Relaxed structures: amorphous Ge25S75

A learned potential made each cell by melting and quenching, and set its density. DFT then relaxed only the atoms.

A cell of the glass (20 Ge and 60 S atoms), relaxed in r2SCAN-D3:
80
Lattice="13.5331 0 0 0 13.5331 0 0 0 13.5331" pbc="T T T"
Ge 4.128 2.199 0.134
S 3.218 11.631 0.373
S 3.76 4.392 0.512
S 11.973 13.101 0.548
S 7.247 5.656 0.896
S 9.852 10.195 1.208
Ge 5.058 12.58 1.189
Ge 9.979 2.005 1.33
S 0.854 6.381 1.254
Ge 11.514 8.761 1.376
S 7.794 1.913 1.763
S 7.651 7.467 1.752
S 13.433 9.772 1.82
S 4.537 1.076 2.025
Ge 2.147 4.667 2.002
S 0.848 2.859 2.183
S 11.396 0.527 2.298
S 10.566 3.98 2.276
S 3.358 8.682 2.262
Ge 1.247 8.125 2.559
S 5.691 11.285 2.913
S 11.173 7.226 3.096
Ge 8.837 7.187 3.631
Ge 3.783 10.412 3.637
S 7.995 1.949 3.814
S 13.403 3.443 3.903
S 2.16 11.902 3.93
S 2.977 5.196 4.004
Ge 9.478 3.611 4.151
S 11.342 10.543 4.561
S 0.77 7.879 4.757
Ge 12.215 8.519 4.798
S 8.081 8.945 4.759
S 8.515 5.486 4.974
Ge 1.672 3.776 5.16
S 2.983 2.018 5.387
S 10.78 2.734 5.762
S 4.003 9.732 5.756
Ge 9.832 9.614 5.967
Ge 2.56 11.411 6.082
S 13.395 12.806 6.293
S 11.169 7.925 6.64
S 0.747 4.559 7.012
S 0.577 11.01 7.041
S 9.217 2.495 7.173
Ge 2.403 1.15 7.345
S 3.681 12.862 7.336
S 8.966 10.872 7.571
S 0.229 0.725 7.694
S 4.212 5.616 7.74
S 10.74 11.614 8.338
Ge 2.446 4.425 8.44
S 9.601 5.434 8.45
S 9.812 3.339 8.872
S 2.996 2.376 9.107
S 3.643 8.885 9.305
Ge 3.769 6.688 9.648
S 11.484 10.397 9.784
S 6.869 5.8 9.912
S 10.362 6.258 10.141
S 1.864 5.651 10.21
S 7.94 0.247 10.255
S 4.505 12.922 10.662
S 1.194 11.979 10.987
S 5.252 6.069 11.216
Ge 8.434 6.562 11.294
S 3.323 9.428 11.292
Ge 6.364 0.257 11.603
S 1.391 9.995 11.576
S 10.84 11.186 11.584
S 7.977 8.719 11.742
Ge 2.881 12.945 12.136
S 5.858 2.376 12.317
Ge 9.88 9.445 12.602
S 2.228 1.464 12.734
S 10.369 1.887 12.672
S 12.311 1.145 12.852
S 11.415 7.809 12.917
S 8.761 5.257 13.109
S 6.83 12.488 13.427

A cell of the glass (20 Ge and 60 S atoms), relaxed in r2SCAN-D3:
80
Lattice="13.5331 0 0 0 13.5331 0 0 0 13.5331" pbc="T T T"
S 6.196 4.502 0.363
S 2.236 7.489 0.353
S 8.936 1.87 0.49
S 6.683 10.297 0.496
S 12.817 9.841 0.681
S 11.494 13.307 0.827
S 12.872 5.96 0.908
S 5.621 8.652 1.009
S 2.692 10.971 0.998
S 1.818 2.394 1.078
S 9.817 8.549 1.244
Ge 7.332 3.021 1.562
S 2.277 4.114 2.124
S 13.107 13.108 2.061
S 12.04 3.201 2.221
Ge 3.862 9.476 2.173
S 5.784 1.53 2.25
Ge 0.168 1.697 2.43
Ge 10.027 2.244 2.408
S 2.484 7.691 2.399
S 12.456 6.818 2.565
S 10.32 7.209 2.654
S 8.616 3.813 3.193
S 8.247 13.082 3.343
S 9.976 0.534 3.878
S 6.659 0.706 3.932
S 4.712 10.466 3.961
Ge 2.495 3.382 4.238
S 1.154 1.61 4.432
S 12.228 9.574 4.375
S 4.584 3.223 5.044
S 11.423 3.938 5.546
S 1.833 4.992 5.627
S 2.047 8.314 5.645
Ge 3.231 10.185 5.61
S 11.886 5.922 5.704
S 1.524 11.615 5.706
Ge 0.309 9.732 5.87
S 10.18 6.964 6.125
Ge 10.887 9.21 6.191
S 9.07 10.176 6.412
Ge 3.862 4.731 6.535
S 5.092 6.616 6.48
S 8.134 3.411 7.231
S 5.64 11.811 7.321
S 3.127 0.89 7.361
S 4.571 10.066 7.399
Ge 10.346 3.316 7.464
S 12.617 9.362 7.677
S 10.905 1.182 7.783
S 0.302 3.104 8.318
S 5.734 6.896 8.43
S 7.77 6.912 8.395
Ge 4.466 13.178 8.648
Ge 2.408 2.481 8.747
S 3.775 4.234 8.703
Ge 8.352 4.814 8.961
S 0.203 13.017 8.98
Ge 12.65 1.397 9.161
S 10.596 4.712 9.176
S 5.881 1.075 9.635
S 3.306 11.868 10.045
Ge 1.724 13.323 10.577
S 7.199 3.96 10.659
S 2.459 1.863 10.868
S 7.064 13.502 10.893
S 11.912 1.664 11.28
S 11.137 8.049 11.271
S 0.916 9.522 11.295
S 11.261 11.558 11.26
S 7.605 7.388 12.035
Ge 12.334 9.766 12.041
S 5.604 10.983 12.326
Ge 12.353 13.236 12.257
Ge 7.733 5.204 12.419
S 5.856 12.997 12.507
S 0.988 12.914 12.633
Ge 9.703 7.359 12.846
S 9.856 5.152 13.12
Ge 1.366 9.518 13.482

A cell of the glass (20 Ge and 60 S atoms), relaxed in r2SCAN-D3:
80
Lattice="13.5331 0 0 0 13.5331 0 0 0 13.5331" pbc="T T T"
S 10.346 0.907 0.018
S 7.929 8.273 0.232
S 6.679 2.242 0.482
S 0.015 12.965 0.561
S 10.316 10.907 0.76
Ge 5.679 0.073 0.981
S 5.238 5.997 1.157
Ge 11.43 12.829 1.187
Ge 8.555 1.083 1.291
S 11.73 9.528 1.281
S 7.589 12.634 1.579
S 8.719 5.228 1.783
Ge 7.945 7.286 2.234
S 4.085 0.369 2.353
S 11.928 6.573 2.634
S 5.758 7.222 2.728
S 1.41 10.661 2.692
Ge 0.375 12.686 2.776
S 9.289 2.034 3.149
Ge 11.124 8.543 3.246
S 12.873 3.352 3.319
S 11.754 12.941 3.396
S 3.277 10.777 3.541
Ge 8.456 4.065 3.65
S 1.201 4.251 3.565
S 8.956 8.579 3.742
S 4.996 3.485 3.757
Ge 5.765 1.258 3.913
S 1.557 0.679 3.977
Ge 11.841 5.089 4.296
S 6.428 10.911 4.548
S 12.286 9.594 4.834
S 6.575 4.206 4.856
S 3.415 9.194 4.869
S 7.902 12.27 5
S 9.916 4.553 5.271
S 1.253 4.375 5.587
S 0.453 0.634 5.689
S 4.743 0.414 5.865
S 13.222 5.717 5.977
Ge 6.002 10.097 6.615
Ge 6.693 13.295 6.594
S 6.861 8.021 6.822
Ge 11.449 9.202 6.85
S 3.77 9.887 6.779
S 1.22 12.58 6.774
S 8.07 1.464 7.137
S 10.574 7.183 7.081
S 9.677 10.376 7.515
Ge 8.811 8.351 7.839
S 4.858 3.392 8.131
S 13.261 9.618 8.09
S 6.616 11.609 8.122
S 11.693 13.147 8.267
S 8.141 4.648 8.43
Ge 6.944 2.769 8.549
Ge 1.902 13.426 8.743
S 1.526 2.105 8.975
S 11.717 4.41 9.349
Ge 12.693 11.402 9.305
S 4.076 13.476 9.307
Ge 3.681 2.107 9.523
S 13.445 5.458 9.875
Ge 7.286 6.054 9.937
S 5.106 6.632 9.859
S 10.738 0.292 9.985
S 8.616 7.843 10
S 7.37 1.465 10.347
S 1.073 12.046 10.27
S 9.757 12.152 10.576
S 12.25 6.911 10.787
S 11.363 10.925 11.072
S 11.014 3.951 11.17
S 5.282 8.037 11.349
S 4.088 2.878 11.607
Ge 5.846 1.581 11.91
S 7.397 5.154 11.972
S 11.4 5.838 12.251
S 5.229 13.042 12.426
Ge 6.387 6.885 12.956

A cell of the glass (20 Ge and 60 S atoms), relaxed in r2SCAN-D3:
80
Lattice="13.5331 0 0 0 13.5331 0 0 0 13.5331" pbc="T T T"
Ge 3.44 0.124 0.259
Ge 11.886 2.659 0.426
S 11.478 12.324 0.576
Ge 3.147 7.868 0.724
S 4.078 11.581 0.748
S 11.596 8.959 0.766
S 7.723 13.187 0.845
Ge 8.54 1.703 0.85
Ge 9.378 11.673 0.91
S 2.536 5.702 0.967
Ge 0.16 9.02 1.596
S 0.133 3.076 1.738
S 8.265 4.745 1.728
S 7.07 3.067 1.841
S 10.466 1.855 1.934
S 10.592 7.658 1.987
S 2.941 1.386 2.077
S 0.93 1.262 2.378
Ge 2.949 10.828 2.521
S 0.722 10.977 2.546
S 3.821 8.763 2.645
S 0.411 7.282 2.954
S 9.132 11.046 3.031
Ge 10.092 9.108 3.608
S 3.513 11.936 4.362
S 9.95 5.272 4.748
S 11.852 9.745 4.845
S 8.548 8.218 4.94
Ge 13.481 8.226 4.912
S 0.062 4.81 5.074
S 8.509 3.95 5.393
S 11.44 1.742 5.539
Ge 1.905 11.348 5.81
S 0.029 12.571 5.801
S 9.826 6.929 5.936
S 1.688 9.133 5.977
S 0.027 6.465 6.334
S 6.642 11.43 6.394
Ge 12.716 3.292 6.483
S 7.001 1.241 6.721
Ge 9.855 2.776 6.758
S 5.975 13.169 7.321
S 1.073 2.504 7.39
S 6.636 8.152 7.601
S 2.625 12.005 7.832
S 11.231 4.066 7.959
S 9.66 10.274 8.045
Ge 0.533 12.795 7.965
S 8.602 1.523 8.09
Ge 7.413 10.154 8.081
S 4.607 3.635 8.35
S 3.012 4.922 8.586
S 0.329 1.293 8.872
S 12.581 11.504 9.065
S 7.462 5.088 9.234
S 4.269 1.93 9.428
S 3.779 6.602 9.543
Ge 6.599 7.224 9.696
S 10.053 9.495 9.911
S 9.026 6.093 10.095
S 6.806 10.933 10.097
S 9.537 13.052 10.973
Ge 8.818 10.94 11.071
S 13.026 11.665 11.057
Ge 4.219 2.511 11.618
Ge 3.955 5.997 11.702
S 12.174 1.652 11.977
Ge 11.502 13.055 12.009
S 5.363 4.344 12.123
S 8.543 6.393 12.109
S 1.887 0.358 12.213
S 2.045 2.425 12.241
S 8.653 2.623 12.335
S 1.937 5.524 12.538
S 4.755 7.817 12.707
S 5.268 0.907 12.757
S 8.595 10.067 13.11
Ge 9.211 4.582 13.207
S 1.433 8.914 13.317
S 11.436 4.766 13.381

A cell of the glass (20 Ge and 60 S atoms), relaxed in r2SCAN-D3:
80
Lattice="13.5331 0 0 0 13.5331 0 0 0 13.5331" pbc="T T T"
S 10.887 9.975 0.178
Ge 5.329 0.374 0.317
S 10.394 2.671 0.29
S 9.911 8.204 0.448
S 0.792 0.69 0.659
S 4.656 8.754 1.247
Ge 9.578 11.53 1.232
S 7.06 1.27 1.474
S 13.232 7.223 1.549
S 7.844 10.418 2.021
S 4.144 12.942 1.961
Ge 2.432 0.838 2.156
Ge 11.067 7.464 2.195
S 1.675 4.124 2.457
S 3.29 2.892 2.577
S 10.034 5.531 2.574
S 5.072 7.236 2.552
S 10.503 12.565 3.025
S 12.129 2.695 3.728
S 11.105 9.015 3.79
Ge 9.009 9.832 3.849
S 1.279 0.244 3.932
Ge 11.225 4.672 4.239
Ge 0.461 3.766 4.334
S 5.144 10.504 4.329
Ge 5.753 8.332 4.432
S 6.926 4.933 4.662
S 9.404 11.903 4.659
S 4.752 1.68 4.905
S 13.069 5.73 4.904
S 7.946 8.208 4.884
S 8.317 3.517 5.183
Ge 2.59 1.215 5.452
S 9.933 4.46 6.036
S 1.58 3.106 6.123
S 4.717 7.265 6.128
S 2.607 11.439 6.236
S 5.913 0.734 6.291
S 4.599 10.844 6.294
Ge 6.122 5.609 6.647
S 2.537 13.267 7.142
S 4.82 4.087 7.647
S 9.178 9.791 7.635
Ge 6.041 2.238 7.972
S 7.868 6.152 7.953
S 7.209 9.789 8.23
S 8.193 2.68 8.337
S 11.655 7.511 8.524
S 12.982 11.012 8.966
Ge 7.224 7.803 9.284
Ge 10.325 9.055 9.446
S 4.379 11.485 9.398
S 7.719 12.829 9.406
S 0.454 5.134 9.498
S 1.179 10.028 9.479
S 13.514 3.163 9.674
S 4.884 1.579 9.783
Ge 8.511 1.303 10.017
Ge 12.129 6.168 10.235
Ge 5.684 13.081 10.292
S 10.685 1.135 10.38
S 5.377 7.279 10.417
S 11.568 10.693 10.423
S 1.409 0.094 10.512
Ge 2.416 11.63 10.488
S 10.405 4.832 10.772
S 8.851 8.121 10.806
S 5.23 9.02 11.571
S 13.357 2.825 11.714
Ge 11.122 2.912 11.705
S 7.532 2.218 11.775
S 12.834 7.518 11.863
S 6.072 12.408 12.411
Ge 2.197 0.101 12.591
S 2.689 11.465 12.701
S 3.855 1.647 12.776
S 9.513 12.8 12.957
S 6.198 8.885 13.341
Ge 8.668 1.286 13.44
S 13.067 6.096 13.415

A cell of the glass (20 Ge and 60 S atoms), relaxed in r2SCAN-D3:
80
Lattice="13.5331 0 0 0 13.5331 0 0 0 13.5331" pbc="T T T"
S 13.195 6.106 0.034
S 4.039 12.52 0.158
S 10.655 9.814 0.257
S 7.072 4.34 0.452
S 7.15 0.748 0.636
S 6.217 8.558 0.849
S 2.754 4.486 0.981
S 0.006 7.822 1.137
S 1.081 11.772 1.556
S 11.133 11.148 1.718
S 8.526 3.983 1.871
S 1.776 7.933 1.86
Ge 3.15 12.349 2.204
Ge 7.657 1.976 2.439
Ge 7.292 8.898 2.758
S 9.393 8.191 3.034
S 3.016 0.821 3.196
S 7.66 11.059 3.229
S 4.23 10.742 3.295
Ge 9.772 10.369 3.359
S 9.014 0.603 3.584
S 5.812 2.611 3.583
S 10.94 3.534 4.167
S 5.81 8.009 4.198
S 4.773 0.99 4.284
S 12.034 12.416 4.811
S 7.858 5.43 5.122
Ge 10.035 1.745 5.19
S 10.942 10.719 5.248
Ge 3.691 10.663 5.474
S 2.618 8.71 5.716
S 11.39 4.738 5.779
Ge 6.942 7.268 5.952
S 2.581 12.543 6.004
S 11.443 0.286 6.182
Ge 9.31 4.702 6.634
S 8.384 8.797 6.715
S 5.506 10.589 6.791
S 8.878 2.532 6.936
S 11.961 7.729 7.228
S 6.129 0.513 7.449
S 5.384 6.569 7.408
Ge 3.534 7.814 7.547
S 4.913 2.106 7.937
Ge 9.85 7.733 8.017
S 2.75 12.511 8.047
Ge 4.969 12.259 8.192
S 2.09 6.278 8.343
S 13.162 10.952 8.328
S 9.178 5.69 8.618
Ge 12.319 9.011 9.017
S 3.376 9.219 9.278
S 11.741 1.398 9.443
S 0.169 0.774 9.492
S 10.219 9.047 9.773
S 5.07 2.408 9.943
Ge 1.993 7.677 10.07
S 7.206 10.651 10.151
Ge 13.452 12.181 10.177
S 5.521 11.846 10.344
S 3.652 1.083 10.727
S 13.452 8.145 10.729
S 8.642 0.493 10.785
S 6.784 8.752 10.781
S 1.752 11.465 11.249
Ge 10.818 0.527 11.284
S 1.179 4.013 11.26
S 11.773 12.075 11.608
S 2.976 7.139 12.014
Ge 2.4 2.328 12.085
S 7.873 3.776 12.177
Ge 8.492 1.682 12.666
Ge 1.727 5.502 12.817
Ge 7.868 8.596 12.813
S 9.194 6.967 12.88
S 8.951 10.608 12.932
S 0.906 1.066 13.119
S 10.672 1.643 13.205
Ge 1.874 12.595 13.164
S 3.949 3.211 13.42
